Relaxed surfaces of AgMgAs (F-43m)

Miller indices refer to the conventional cell with roughly a = 6.2 Å. A slab's termination, or an adsorbate's site, needn't be the most stable one. Unless it was free, the lattice is the bulk crystal's, which may come from another functional.

A (111) slab (4 Ag, 4 As and 4 Mg atoms), relaxed in PBEsol with the first 6 atoms held:
12
Lattice="4.4117 0 0 -2.2058 3.8206 0 0 0 27.0074" pbc="T T F"
Mg 2.206 1.274 10.802
As 0 0 11.703
Ag 0 2.547 12.603
Mg 0 0 14.404
As 0 2.547 15.305
Ag 2.206 1.274 16.205
Mg 0 2.547 7.596
As 2.206 1.274 7.944
Ag 0 0 9.107
Mg 0 2.547 17.962
As 2.206 1.274 18.974
Ag 0 0 19.249

A (110) slab (14 Ag, 14 As and 14 Mg atoms), relaxed in PBEsol with the first 24 atoms held:
42
Lattice="4.4117 0 0 0 12.4781 0 0 0 29.8408" pbc="T T F"
Ag 0 0 11.612
As 2.206 1.56 11.612
Mg 0 3.12 11.612
Ag 0 6.239 11.612
As 2.206 7.799 11.612
Mg 0 9.359 11.612
Mg 2.206 0 13.817
Ag 2.206 3.12 13.817
As 0 4.679 13.817
Mg 2.206 6.239 13.817
Ag 2.206 9.359 13.817
As 0 10.918 13.817
Ag 0 0 16.023
As 2.206 1.56 16.023
Mg 0 3.12 16.023
Ag 0 6.239 16.023
As 2.206 7.799 16.023
Mg 0 9.359 16.023
Mg 2.206 0 18.229
Ag 2.206 3.12 18.229
As 0 4.679 18.229
Mg 2.206 6.239 18.229
Ag 2.206 9.359 18.229
As 0 10.918 18.229
As 2.206 1.553 7.007
Mg 0 2.908 7.447
Ag 0 0.163 7.518
Ag 2.206 2.968 9.34
As 0 4.724 9.32
Mg 2.206 0.051 9.355
As 0 10.864 9.357
Mg 2.206 6.016 9.68
Ag 2.206 9.643 9.764
Ag 0 0.276 20.085
Mg 0 9.142 20.165
As 2.206 1.503 20.485
Mg 0 3.165 20.487
Ag 0 6.089 20.501
As 2.206 7.843 20.513
Ag 2.206 3.277 22.325
Mg 2.206 6.023 22.386
As 0 4.672 22.831

A (331) slab (10 Ag, 10 As and 10 Mg atoms), relaxed in PBEsol with the first 12 atoms held:
30
Lattice="4.4117 0 0 2.2058 9.615 0 0 0 27.9976" pbc="T T F"
Mg 4.412 4.048 11.494
As 2.206 2.53 11.852
Ag 4.412 1.012 12.21
Mg 2.206 7.591 12.925
As 4.412 6.073 13.283
Ag 2.206 4.554 13.641
Mg 2.206 1.518 14.357
As 0 0 14.714
Ag 4.412 8.097 15.072
Mg 4.412 5.061 15.788
As 2.206 3.542 16.146
Ag 4.412 2.024 16.504
As 2.206 1.466 7.35
Mg 4.412 2.894 7.512
Ag 4.412 0.183 8.096
As 4.412 5.092 8.907
Mg 2.206 6.434 8.964
Ag 2.206 3.396 9.331
Mg 2.206 0.567 9.963
As 2.206 8.616 10.394
Ag 4.412 7.121 10.858
Mg 2.206 8.624 17.215
As 4.412 7.093 17.553
Ag 2.206 5.514 18.031
Mg 2.206 2.634 18.695
Ag 4.412 9.328 18.921
As 4.412 1.006 19.071
Mg 4.412 5.92 19.912
Ag 4.412 3.197 20.411
As 2.206 4.649 20.613
